Relaxed structures: Pnma SrNbO3(100) on P42/mnm SnO2(100)

1 cell of SrNbO3(100) on 3 of SnO2(100), with [001] along [01-1]; the film is strained by +2.3% and −2.5% in the plane and −0.1% along its normal. The learned potential PET-MAD placed the film on the substrate, for up to three pairs of terminations. DFT then relaxed up to 6 Å on each side of the interface, with the rest of the substrate held and the rest of the film rigid, and the same atoms of each slab alone.

The interface (10 Nb, 78 O, 24 Sn and 10 Sr atoms), relaxed in r2SCAN+rVV10:
122
Lattice="3.2048 4.7519 0 -6.4097 4.7519 0 0 0 48" pbc="T T F"
O -0.001 1.725 6.981
O -3.206 6.477 6.981
O -0.001 6.477 6.981
Sn -1.603 2.321 8.015
Sn -4.808 7.073 8.015
Sn -1.603 7.073 8.015
O -3.205 3.425 8.875
O 0 3.425 8.875
O -3.205 8.177 8.875
O -4.809 5.725 9.533
O -1.604 5.725 9.533
O 1.601 5.725 9.533
Sn -0.001 0.005 10.417
Sn -3.206 4.757 10.417
Sn -0.001 4.757 10.417
O -4.809 3.822 11.325
O -1.604 3.822 11.325
O 1.601 3.822 11.325
O 0 1.451 11.876
O -3.205 6.203 11.876
O 0 6.203 11.876
Sn -1.602 2.376 12.789
Sn 1.602 2.376 12.789
Sn -1.602 7.128 12.789
O -3.205 3.299 13.713
O 0 3.3 13.713
O -3.205 8.052 13.713
O -4.807 5.676 14.242
O -1.602 5.676 14.242
O 1.602 5.676 14.242
Sn 0 0 15.165
Sn -3.205 4.752 15.165
Sn 0 4.752 15.165
O -4.807 3.828 16.089
O -1.602 3.828 16.089
O 1.602 3.828 16.089
O 0 1.452 16.618
O -3.205 6.204 16.618
O 0 6.204 16.618
Sn -1.602 2.376 17.541
Sn 1.602 2.376 17.541
Sn -1.602 7.128 17.541
O -3.205 3.299 18.465
O 0 3.3 18.465
O -3.205 8.052 18.465
O -4.807 5.676 18.994
O -1.602 5.676 18.994
O 1.602 5.676 18.994
Sn 0 0 19.917
Sn -3.205 4.752 19.917
Sn 0 4.752 19.917
O -4.809 3.842 20.847
O 1.606 3.84 20.868
O -1.597 3.859 20.873
O 0.014 1.491 21.337
O 0.002 6.252 21.328
O -3.2 6.182 21.376
Sn -1.589 2.39 22.284
Sn -4.799 7.1 22.304
Sn -1.594 7.122 22.264
O 0.035 3.246 23.301
O -3.227 3.273 23.276
O -3.171 7.965 23.257
O 1.613 5.66 23.627
O -1.519 5.581 23.686
O -4.829 5.613 23.752
Sn -3.148 4.829 24.606
Sn 0.121 4.789 24.663
Sn -3.226 9.417 24.791
O -2.009 3.325 25.802
O -2.973 6.525 25.878
O -4.489 4.436 26.122
O 0.688 2.263 27.229
Nb -0.905 3.561 27.329
Sr -0.921 7.13 27.304
Nb -4.073 6.013 27.352
O -2.19 4.986 27.801
O -3.33 7.313 28.648
O -1.668 2.446 28.709
O 0.19 4.61 28.683
O -4.659 4.811 28.869
Sr 0.764 2.37 30.03
Nb 0.8 5.865 30.078
O -0.919 6.953 30.052
Nb -2.425 8.313 30.111
Sr -2.416 4.712 30.2
O 2.545 4.93 30.294
O 0.066 4.587 31.446
O -3.377 7.111 31.436
O -1.781 2.377 31.578
O -4.726 4.52 31.65
Nb -0.803 3.537 32.935
Sr 2.416 4.706 32.877
O -2.268 4.915 32.912
Nb -4.009 5.912 32.935
O 0.662 2.16 32.956
Sr -0.814 7.108 32.994
O -3.279 7.288 34.24
O 0.186 4.719 34.252
O -1.682 2.543 34.469
O -4.621 4.718 34.454
O -0.953 6.886 35.609
Sr 0.799 2.393 35.714
Sr -2.39 4.711 35.845
Nb 0.782 5.931 35.776
Nb -2.38 8.269 35.766
O 2.545 4.911 35.857
O 0.004 4.527 37.017
O -3.385 6.999 36.998
O -1.945 2.432 37.279
O -4.629 4.394 37.309
O 0.642 2.126 38.313
Nb -0.813 3.537 38.643
Sr 2.454 4.734 38.574
O -2.22 4.965 38.621
Nb -3.981 5.899 38.622
Sr -0.793 7.199 39.129
O 0.361 4.424 39.84
O -3.431 7.29 39.795
O -1.504 2.394 39.998
O -4.917 4.95 39.988
Sr 0.803 2.332 41.012

The strained slab of Pnma SrNbO3(100) alone (10 Nb, 30 O and 10 Sr atoms), relaxed in r2SCAN+rVV10:
50
Lattice="3.2048 4.7519 0 -6.4097 4.7519 0 0 0 26.88" pbc="T T F"
Sr -3.461 3.027 6.646
O -2.039 5.216 6.876
O 1.098 2.761 7.078
Nb -0.315 4.114 7.139
O 0.756 5.658 7.104
Nb -3.645 6.499 7.117
O -2.553 8.028 7.093
O -4.401 5.064 8.236
O -1.411 2.902 8.257
Nb -2.401 8.293 9.143
Nb 0.845 5.896 9.152
O -0.813 7.053 9.158
O 2.502 4.812 9.312
Sr 0.74 2.238 9.534
Sr -2.343 4.796 9.596
O 0.079 4.602 10.634
O -3.292 7.101 10.638
O -1.758 2.263 10.898
O -4.793 4.525 10.891
Nb -0.776 3.541 12.147
Sr 2.443 4.71 12.089
O -2.241 4.918 12.124
Nb -3.982 5.916 12.147
O 0.689 2.164 12.167
Sr -0.787 7.112 12.206
O 0.213 4.723 13.464
O -3.252 7.292 13.452
O -1.655 2.547 13.681
O -4.594 4.722 13.665
O -0.926 6.889 14.821
Sr 0.826 2.396 14.925
Nb 0.809 5.934 14.987
Nb -2.353 8.273 14.977
Sr -2.363 4.715 15.057
O 2.572 4.915 15.068
O 0.031 4.531 16.229
O -3.358 7.003 16.209
O -1.918 2.436 16.491
O -4.602 4.397 16.521
O 0.669 2.13 17.525
Sr 2.481 4.738 17.785
O -2.193 4.969 17.832
Nb -3.954 5.903 17.834
Nb -0.786 3.541 17.855
Sr -0.766 7.203 18.341
O -3.404 7.293 19.007
O 0.388 4.427 19.051
O -1.477 2.398 19.209
O -4.89 4.954 19.2
Sr 0.83 2.335 20.224

The interface (10 Nb, 78 O, 24 Sn and 10 Sr atoms), relaxed in r2SCAN+rVV10:
122
Lattice="3.2048 4.7519 0 -6.4097 4.7519 0 0 0 46.08" pbc="T T F"
O -0.001 1.725 6.52
O -3.206 6.477 6.52
O -0.001 6.477 6.52
Sn -1.603 2.321 7.554
Sn -4.808 7.073 7.554
Sn -1.603 7.073 7.554
O -3.205 3.425 8.413
O 0 3.425 8.413
O -3.205 8.177 8.413
O -4.809 5.725 9.071
O -1.604 5.725 9.071
O 1.601 5.725 9.071
Sn -0.001 0.005 9.956
Sn -3.206 4.757 9.956
Sn -0.001 4.757 9.956
O -4.809 3.822 10.864
O -1.604 3.822 10.864
O 1.601 3.822 10.864
O 0 1.451 11.415
O -3.205 6.203 11.415
O 0 6.203 11.415
Sn -1.602 2.376 12.328
Sn 1.602 2.376 12.328
Sn -1.602 7.128 12.328
O -3.205 3.299 13.251
O 0 3.3 13.251
O -3.205 8.052 13.251
O -4.807 5.676 13.78
O -1.602 5.676 13.78
O 1.602 5.676 13.78
Sn 0 0 14.704
Sn -3.205 4.752 14.704
Sn 0 4.752 14.704
O -4.807 3.828 15.627
O -1.602 3.828 15.627
O 1.602 3.828 15.627
O 0 1.452 16.156
O -3.205 6.204 16.156
O 0 6.204 16.156
Sn -1.602 2.376 17.08
Sn 1.602 2.376 17.08
Sn -1.602 7.128 17.08
O -3.205 3.299 18.003
O 0 3.3 18.003
O -3.205 8.052 18.003
O -4.807 5.676 18.532
O -1.602 5.676 18.532
O 1.602 5.676 18.532
Sn 0 0 19.456
Sn -3.205 4.752 19.456
Sn 0 4.752 19.456
O -4.807 3.825 20.403
O 1.602 3.824 20.403
O -1.601 3.855 20.405
O -0.032 1.432 20.963
O -3.189 6.16 20.955
O 0.02 6.166 20.98
Sn -4.813 7.095 21.806
Sn -1.584 7.096 21.836
Sn -1.617 2.449 21.851
O -3.254 3.335 22.83
O 0.017 3.315 22.817
O -3.188 7.981 22.772
O -4.807 5.683 23.328
O 1.633 5.853 23.388
O -1.582 5.674 23.488
Sn -3.206 9.474 24.074
Sn 0.101 4.781 24.204
Sn -3.239 4.766 24.358
O 1.707 3.975 25.125
O -2.439 3.187 25.515
O -5.117 4.398 25.638
O -3.306 6.293 25.791
O -0.53 4.984 26.149
O 0.177 2.224 27.002
Nb -4.585 5.838 27.145
Sr -1.372 7.131 27.065
Nb -1.462 3.492 27.156
Sr 1.725 4.58 27.39
O -3.098 4.484 27.701
O -2.146 2.038 28.408
O -5.589 4.737 28.535
O -3.876 7.045 28.572
O -0.619 4.43 28.768
O -1.329 7.128 29.883
Sr 0.2 2.24 29.961
Nb 0.188 5.833 30.006
Nb -2.99 8.23 30.009
O 1.732 4.557 30.139
Sr -2.991 4.677 30.102
O -2.074 2.332 31.305
O -5.423 4.8 31.337
O -0.674 4.858 31.532
O -3.613 7.033 31.517
O 0.342 2.477 32.849
Nb -1.398 3.475 32.835
O -3.138 4.475 32.818
Sr 1.794 4.673 32.776
Nb -4.602 5.852 32.835
Sr -1.385 7.024 32.892
O -2.126 2.098 34.138
O -5.597 4.675 34.152
O -0.785 4.668 34.356
O -3.729 6.849 34.368
Sr 0.261 2.279 35.554
O 1.667 4.486 35.693
Nb 0.196 5.851 35.679
O -1.265 7.222 35.656
Nb -2.996 8.233 35.685
Sr -2.999 4.7 35.777
O -1.9 2.395 36.822
O -5.409 4.943 36.854
O -3.639 7.113 37.243
O -0.633 4.927 37.291
O -3.102 4.521 38.43
Sr 1.724 4.606 38.431
Nb -1.536 3.3 38.498
O 0.337 2.539 38.612
Nb -4.757 5.751 38.562
Sr -1.538 7.017 38.706
O -2.367 2.003 39.502
O -5.673 4.526 39.574

The strained slab of Pnma SrNbO3(100) alone (10 Nb, 30 O and 10 Sr atoms), relaxed in r2SCAN+rVV10:
50
Lattice="3.2048 4.7519 0 -6.4097 4.7519 0 0 0 26.88" pbc="T T F"
O -0.399 4.876 6.789
O -3.536 7.204 6.78
Sr 1.928 4.669 7.675
O 0.241 2.273 7.812
Nb -1.243 3.576 7.78
O -3.096 4.467 7.772
Nb -4.424 5.929 7.768
Sr -1.27 7.054 7.807
O -2.174 2.025 9.005
O -5.546 4.546 9.027
O -0.87 4.514 9.46
O -3.882 6.761 9.461
Sr 0.183 2.239 10.54
O -1.289 7.177 10.544
O 1.682 4.488 10.599
Nb 0.186 5.823 10.591
Nb -3.014 8.2 10.591
Sr -3.053 4.635 10.706
O -2.038 2.283 11.91
O -5.479 4.826 11.909
O -0.674 4.847 12.141
O -3.613 7.022 12.125
Nb -1.398 3.464 13.443
O -3.137 4.465 13.426
Sr 1.795 4.663 13.384
Nb -4.602 5.842 13.443
O 0.342 2.466 13.457
Sr -1.384 7.014 13.5
O -2.126 2.088 14.746
O -5.597 4.665 14.76
O -0.784 4.657 14.964
O -3.729 6.839 14.976
Sr 0.262 2.269 16.162
O 1.668 4.475 16.301
Nb 0.196 5.84 16.287
O -1.264 7.212 16.264
Nb -2.995 8.223 16.293
Sr -2.999 4.689 16.385
O -1.9 2.385 17.43
O -5.409 4.933 17.462
O -0.632 4.916 17.899
O -3.638 7.102 17.851
O -3.101 4.51 19.038
Sr 1.725 4.596 19.04
Nb -1.536 3.289 19.106
O 0.338 2.528 19.22
Nb -4.756 5.741 19.17
Sr -1.538 7.007 19.314
O -2.367 1.992 20.11
O -5.672 4.516 20.182
